Relaxed point defects in NaSiSe2 (P2/c)

Each is one defect in a periodic cell, named by the atoms that it adds and removes. Nearby atoms may have rearranged, and its site needn't be the most stable one. Unless it was free, the lattice is the bulk crystal's, which may come from another functional.

Se in place of one Na atom (Na11Se25Si12, charge -4, atomic moments summing to 0.5 μB), loosely relaxed in r2SCAN:
48
Lattice="-1.8562 -8.02 6.2563 8.1627 -8.02 0.0626 6.3065 8.02 6.3189" pbc="T T T"
Si 6.549 -7.022 1.059
Na 3.634 -5.595 1.621
Si 8.752 -6.997 1.784
Se 9.17 -4.992 2.648
Se 1.073 -5.267 2.945
Se 5.245 0.75 2.9
Se 5.508 -7.12 3.014
Se 1.018 -0.756 3.126
Se 5.165 -3.048 3.293
Si 5.771 -1.09 4.164
Na 2.863 -3.707 4.623
Na 10.761 -3.425 4.641
Na 6.733 2.973 4.634
Na 6.764 -5.055 4.706
Si 5.565 -9.307 5.045
Si 8.007 -1.092 4.984
Si 7.885 -8.854 5.178
Se 3.538 -8.188 5.313
Na 6.613 -12.379 5.91
Se 8.922 -10.643 6.044
Se 4.427 -1.015 6.108
Se 0.207 -7.117 6.167
Se 8.344 -2.949 6.172
Se 8.26 5.138 6.197
Se 12.526 -1.103 6.325
Se 8.111 0.872 6.291
Se 8.408 -6.965 6.443
Se 4.199 2.836 6.464
Se 4.323 -5.053 6.612
Na 2.996 -10.651 6.666
Si 4.833 -7.301 7.216
Se 5.661 -9.872 7.283
Si 4.647 0.883 7.437
Na 1.778 -4.773 7.745
Na 5.892 -3.134 7.849
Na 5.87 4.966 8.036
Si 6.824 0.889 8.217
Si 6.945 -7.041 8.317
Na 9.973 -4.508 8.347
Se 11.386 -7.256 9.318
Se 7.404 -5.096 9.382
Se 7.297 -1.059 9.375
Se 3.383 -2.967 9.522
Se 7.895 -8.77 9.841
Se 11.777 -2.992 9.911
Si 3.762 -1.066 10.594
Si 5.99 -1.032 11.305
Se 10.224 -5.444 12.296

Se in place of one Si atom (Na12Se25Si11, charge +2), relaxed in r2SCAN:
48
Lattice="-1.8562 -8.02 6.2563 8.1627 -8.02 0.0626 6.3065 8.02 6.3189" pbc="T T T"
Si 6.581 -7.063 1.298
Na 3.743 -4.874 1.684
Se 8.95 -7.109 1.945
Se 5.299 -7.018 3.188
Se 9.175 -5.172 3.186
Se 5.155 1.024 3.154
Se 1.16 -5.693 3.346
Se 5.185 -2.792 3.267
Se 0.99 -1.054 3.355
Si 5.616 -0.912 4.357
Si 5.567 -8.989 4.452
Na 6.574 -12.884 4.639
Na 6.673 -4.895 4.792
Na 2.804 -3.078 4.845
Na 6.829 3.163 4.825
Na 10.948 -3.092 4.922
Si 7.855 -0.966 5.055
Si 7.752 -8.955 5.238
Se 0.579 -6.778 5.441
Se 8.329 -10.934 6.073
Se 8.33 -2.866 6.091
Se 4.24 -0.944 6.229
Se 4.184 -8.983 6.295
Se 8.271 -7.047 6.41
Se 4.163 -5.228 6.357
Se 12.636 -0.961 6.392
Se 8.325 0.957 6.382
Se 8.449 5.504 6.398
Se 4.388 -13.198 6.498
Se 4.397 2.873 6.534
Si 4.65 -7.047 7.524
Si 4.705 0.925 7.522
Na 5.693 -3.213 7.756
Na 5.835 -11.034 7.913
Na 9.892 -4.79 7.907
Na 1.736 -4.68 7.936
Na 5.821 4.996 7.957
Si 6.931 0.631 8.171
Si 6.877 -7.009 8.267
Se 7.389 -1.337 9.235
Se 7.342 -5.124 9.33
Se 11.476 -7.085 9.432
Se 7.403 -8.928 9.48
Se 3.38 -2.853 9.637
Se 11.432 -2.773 9.578
Si 3.884 -0.937 10.611
Na 8.984 -3.287 11.099
Si 6.163 -0.943 11.153

Se in place of one Si atom (Na12Se25Si11, charge -2), loosely relaxed in r2SCAN:
48
Lattice="-1.8562 -8.02 6.2563 8.1627 -8.02 0.0626 6.3065 8.02 6.3189" pbc="T T T"
Si 6.805 -6.928 1.479
Na 3.674 -4.585 1.504
Se 8.735 -6.811 2.823
Se 1.176 -5.145 2.787
Se 5.121 -7.183 3.071
Se 5.2 0.899 3.12
Se 9.102 -4.464 3.193
Se 1.13 -1.572 3.273
Se 5.087 -2.912 3.456
Si 5.703 -9.066 4.325
Si 5.583 -0.998 4.432
Na 6.769 3.154 4.666
Na 6.895 -12.963 4.776
Na 6.76 -4.966 4.796
Na 2.441 -3.524 4.905
Na 10.887 -2.943 4.906
Si 7.935 -9.253 5.056
Si 7.818 -0.953 5.115
Se 0.379 -6.971 5.965
Se 4.224 -8.96 6.156
Se 8.294 1.031 6.206
Se 8.262 -7.174 6.274
Se 8.306 -2.736 6.316
Se 4.21 -0.922 6.294
Se 4.285 2.836 6.332
Se 4.405 -13.17 6.523
Se 8.13 -10.919 6.498
Se 4.226 -5.156 6.542
Se 12.796 -0.83 6.461
Si 4.703 -7.1 7.479
Si 4.766 1.001 7.497
Na 9.893 -4.988 7.736
Na 5.894 4.887 7.746
Na 5.57 -10.931 7.87
Na 1.44 -5.205 7.946
Na 5.767 -3.051 7.89
Si 7.016 0.945 8.139
Si 6.94 -7.116 8.164
Se 7.399 -5.217 9.226
Se 7.455 -1.025 9.26
Se 7.292 -9.015 9.469
Se 11.608 -6.998 9.466
Se 11.529 -2.947 9.571
Se 3.335 -2.726 9.621
Si 4.018 -0.886 10.678
Na 9.037 -3.287 10.864
Si 6.27 -0.814 11.276
Se 6.613 -2.815 12.264

Se in place of one Si atom (Na12Se25Si11, charge +1, atomic moments summing to 0.7 μB), relaxed in r2SCAN:
48
Lattice="-1.8562 -8.02 6.2563 8.1627 -8.02 0.0626 6.3065 8.02 6.3189" pbc="T T T"
Si 6.65 -7.058 1.25
Na 3.673 -4.911 1.723
Se 9.034 -7.114 1.872
Se 9.196 -5.135 3.063
Se 5.19 0.992 3.147
Se 5.415 -7.038 3.182
Se 1.106 -5.404 3.166
Se 5.146 -2.831 3.323
Se 1.013 -1.275 3.426
Si 5.626 -9.019 4.444
Si 5.615 -0.944 4.378
Na 6.538 -12.828 4.63
Na 6.728 -4.919 4.795
Na 6.844 3.178 4.804
Na 2.688 -3.18 4.889
Na 10.946 -3.066 4.868
Si 7.85 -0.959 5.082
Si 7.804 -9.091 5.266
Se 0.25 -6.706 5.693
Se 8.351 -2.862 6.11
Se 4.166 -8.941 6.242
Se 8.21 -10.999 6.331
Se 4.253 -0.946 6.255
Se 8.321 0.977 6.342
Se 8.438 5.447 6.332
Se 8.302 -7.115 6.386
Se 4.248 -5.191 6.395
Se 12.66 -0.975 6.382
Se 4.317 -13.209 6.473
Se 4.337 2.864 6.456
Si 4.688 -7.051 7.513
Si 4.713 0.955 7.51
Na 5.797 -3.135 7.794
Na 5.697 -11.025 7.911
Na 1.806 -4.769 7.939
Na 9.899 -4.83 7.86
Na 5.886 4.883 7.946
Si 6.916 -7.043 8.24
Si 6.946 0.829 8.191
Se 7.377 -5.155 9.303
Se 7.43 -1.122 9.326
Se 11.472 -7.08 9.419
Se 7.371 -8.962 9.483
Se 11.414 -2.767 9.54
Se 3.404 -2.844 9.597
Si 3.901 -0.936 10.599
Na 8.965 -3.274 11.05
Si 6.146 -0.868 11.233

Se in place of one Si atom (Na12Se25Si11, charge -1, atomic moments summing to 0.6 μB), relaxed in r2SCAN:
48
Lattice="-1.8562 -8.02 6.2563 8.1627 -8.02 0.0626 6.3065 8.02 6.3189" pbc="T T T"
Si 6.8 -6.939 1.41
Na 3.668 -4.66 1.542
Se 8.925 -6.794 2.516
Se 1.163 -5.169 2.856
Se 5.196 0.924 3.121
Se 5.284 -7.116 3.152
Se 9.053 -4.556 3.204
Se 1.057 -1.53 3.296
Se 5.09 -2.887 3.42
Si 5.693 -9.085 4.369
Si 5.579 -0.983 4.42
Na 6.844 -12.938 4.734
Na 6.788 3.137 4.684
Na 6.693 -4.941 4.863
Na 2.499 -3.414 4.876
Na 10.91 -2.916 4.927
Si 7.904 -9.271 5.126
Si 7.814 -0.95 5.103
Se 0.331 -6.966 5.982
Se 8.447 5.205 6.072
Se 4.171 -8.937 6.15
Se 8.308 1.007 6.244
Se 8.284 -7.2 6.286
Se 8.307 -2.776 6.252
Se 4.219 -0.933 6.293
Se 4.286 2.827 6.341
Se 4.393 -13.172 6.497
Se 8.15 -10.984 6.505
Se 4.214 -5.145 6.52
Se 12.799 -0.852 6.454
Si 4.685 -7.087 7.473
Si 4.759 0.989 7.499
Na 9.897 -4.996 7.75
Na 5.868 4.854 7.79
Na 5.552 -10.913 7.857
Na 1.587 -5.035 7.942
Na 5.78 -3.051 7.882
Si 6.925 -7.11 8.156
Si 7.005 0.945 8.161
Se 7.392 -5.214 9.211
Se 7.476 -1.014 9.304
Se 7.298 -9.002 9.466
Se 11.592 -7.016 9.464
Se 11.484 -2.911 9.558
Se 3.336 -2.763 9.612
Si 3.993 -0.909 10.647
Na 9.005 -3.338 10.889
Si 6.236 -0.866 11.279

One interstitial Na atom (Na25Se48Si24, charge +1), relaxed in r2SCAN:
97
Lattice="10.0189 8.02 -6.1938 10.0189 -8.02 -6.1938 -4.4502 8.02 -12.5752" pbc="T T T"
Si 14.004 8.964 -23.778
Se 12.623 8.939 -21.908
Se 12.652 5.137 -21.727
Si 13.11 7.027 -20.68
Na 10.143 4.676 -20.367
Se 7.636 5.18 -18.896
Se 7.582 13.157 -18.909
Se 15.76 5.155 -18.828
Se 11.787 7.046 -18.751
Se 7.574 0.916 -18.733
Se 7.58 8.953 -18.709
Se 11.722 2.838 -18.57
Si 3.963 8.973 -17.589
Si 12.211 8.993 -17.519
Na 9.18 2.972 -17.196
Na 5.071 4.905 -17.228
Na 9.187 6.954 -17.176
Na 9.188 11.314 -17.174
Na 5.113 12.954 -17.216
Na 17.358 3.215 -17.109
Na 13.299 4.904 -17.141
Si 6.206 0.943 -16.855
Si 6.17 8.996 -16.836
Se 6.651 2.841 -15.798
Se 6.67 10.856 -15.761
Se 14.831 2.827 -15.699
Se 2.61 8.955 -15.703
Se 6.682 -0.954 -15.586
Se 10.799 0.919 -15.632
Se 6.592 7.046 -15.61
Se 10.8 8.952 -15.647
Se 2.621 5.153 -15.531
Se 10.745 5.176 -15.471
Si 11.241 -0.999 -14.375
Si 3.06 7.032 -14.448
Si 11.243 7.043 -14.342
Na 4.174 3.057 -14.094
Na 0.097 4.781 -14.13
Na 4.184 11.078 -14.067
Na 12.344 3.03 -14.022
Na 8.244 4.646 -14.015
Si 5.304 -0.987 -13.718
Si 5.273 7.027 -13.679
Si 13.462 -0.983 -13.64
Se 5.739 5.137 -12.636
Se 13.881 5.133 -12.59
Se 1.689 7.061 -12.575
Se 9.851 -0.972 -12.517
Se 5.751 0.934 -12.462
Se 9.833 7.048 -12.518
Se 5.759 8.941 -12.453
Se 13.919 0.937 -12.392
Se 1.689 2.83 -12.402
Se 9.873 2.826 -12.327
Si 10.313 0.934 -11.263
Si 2.154 8.965 -11.311
Si 10.295 8.966 -11.255
Na 11.41 -3.108 -10.9
Na 7.346 3.21 -10.903
Na 15.487 3.211 -10.861
Na 3.259 4.919 -10.949
Na 11.414 4.925 -10.879
Si 4.4 0.951 -10.573
Si 4.377 8.966 -10.583
Si 12.534 0.951 -10.533
Se 4.825 2.828 -9.487
Se 8.929 0.922 -9.393
Se 12.966 2.827 -9.441
Se 8.909 8.954 -9.397
Se 4.819 -0.978 -9.326
Se 12.996 -0.97 -9.271
Se 0.781 5.137 -9.256
Se 4.814 7.057 -9.321
Se 8.943 -2.894 -9.19
Se 8.919 5.157 -9.227
Si 9.358 -0.993 -8.144
Si 9.365 7.036 -8.145
Na 10.484 -4.991 -7.764
Na 6.4 -3.264 -7.787
Na 2.343 3.084 -7.788
Na 10.465 3.082 -7.793
Na -1.754 4.78 -7.839
Na 6.402 4.787 -7.79
Si 3.452 -0.988 -7.449
Si 11.586 -0.97 -7.446
Se 3.888 5.162 -6.358
Se 7.992 -0.972 -6.267
Se 7.997 7.053 -6.268
Se 3.884 0.923 -6.194
Se 7.993 -5.198 -6.091
Se -0.161 2.823 -6.149
Se 7.988 2.834 -6.094
Na 5.468 3.208 -4.684
Si 2.497 0.936 -4.326
Se 2.941 2.826 -3.261
Se 2.962 -0.972 -3.075
Si 1.568 -1.003 -1.22

One Na vacancy (Na23Se48Si24, charge -1), relaxed in r2SCAN:
95
Lattice="10.0189 8.02 -6.1938 10.0189 -8.02 -6.1938 -4.4502 8.02 -12.5752" pbc="T T T"
Si 14.009 8.964 -23.784
Se 12.615 8.937 -21.919
Se 12.598 5.147 -21.641
Si 13.068 7.051 -20.62
Na 10.087 4.584 -19.985
Se 7.568 13.18 -18.893
Se 7.558 5.228 -18.827
Se 15.771 5.191 -18.817
Se 7.634 0.955 -18.698
Se 11.706 7.095 -18.746
Se 7.563 9.016 -18.737
Se 11.841 2.838 -18.575
Si 3.984 8.993 -17.57
Si 12.165 9.004 -17.493
Na 5.078 4.931 -17.211
Na 9.186 11.254 -17.171
Na 5.071 12.97 -17.181
Na 17.363 3.221 -17.105
Na 13.298 4.95 -17.137
Si 6.211 0.972 -16.865
Si 6.212 9.002 -16.854
Se 6.525 2.833 -15.76
Se 6.655 10.882 -15.764
Se 10.742 0.958 -15.652
Se 14.851 2.834 -15.686
Se 2.62 8.978 -15.693
Se 6.638 -0.95 -15.592
Se 6.67 7.094 -15.598
Se 10.816 9.019 -15.61
Se 2.608 5.189 -15.525
Se 10.823 5.235 -15.522
Si 11.249 -0.939 -14.422
Na 8.297 4.562 -14.37
Si 3.08 7.062 -14.437
Si 11.25 7.069 -14.385
Na 4.13 3.065 -14.091
Na 12.311 3.105 -14.072
Na 0.085 4.817 -14.099
Na 4.214 11.087 -14.048
Si 5.281 -0.956 -13.713
Si 5.311 7.053 -13.721
Si 13.454 -0.963 -13.644
Se 5.778 5.146 -12.705
Se 13.906 5.18 -12.578
Se 1.719 7.066 -12.561
Se 9.887 -0.941 -12.53
Se 5.738 0.965 -12.46
Se 9.855 7.079 -12.523
Se 13.885 0.963 -12.389
Se 1.699 2.869 -12.38
Se 5.76 8.946 -12.427
Se 9.864 2.865 -12.338
Si 10.3 0.977 -11.263
Si 2.147 8.991 -11.29
Si 10.322 8.981 -11.264
Na 7.335 3.288 -10.98
Na 3.285 4.954 -10.959
Na 11.417 -3.069 -10.881
Na 15.486 3.25 -10.851
Na 11.414 4.954 -10.897
Si 4.373 0.98 -10.584
Si 4.367 8.968 -10.564
Si 12.514 0.962 -10.509
Se 4.832 2.867 -9.514
Se 8.895 0.961 -9.41
Se 12.964 2.856 -9.442
Se 8.953 8.978 -9.381
Se 4.831 -0.923 -9.313
Se 0.791 5.162 -9.26
Se 4.843 7.061 -9.299
Se 8.924 -2.841 -9.196
Se 12.973 -0.941 -9.246
Se 8.925 5.175 -9.216
Si 9.368 -0.942 -8.138
Si 9.374 7.05 -8.125
Na -1.746 4.81 -7.858
Na 6.403 -3.235 -7.797
Na 2.349 3.099 -7.809
Na 10.464 3.094 -7.77
Na 6.405 4.777 -7.796
Na 10.523 -4.919 -7.706
Si 11.576 -0.956 -7.384
Si 3.444 -0.942 -7.445
Se 3.888 5.177 -6.367
Se 7.98 -0.93 -6.269
Se 7.961 7.056 -6.279
Se 3.914 0.955 -6.166
Se 7.972 -5.193 -6.092
Se -0.152 2.855 -6.135
Se 7.983 2.863 -6.064
Na 5.477 3.305 -4.616
Si 2.516 0.977 -4.308
Se 2.952 2.868 -3.24
Se 2.931 -0.946 -3.048
Si 1.563 -0.941 -1.159
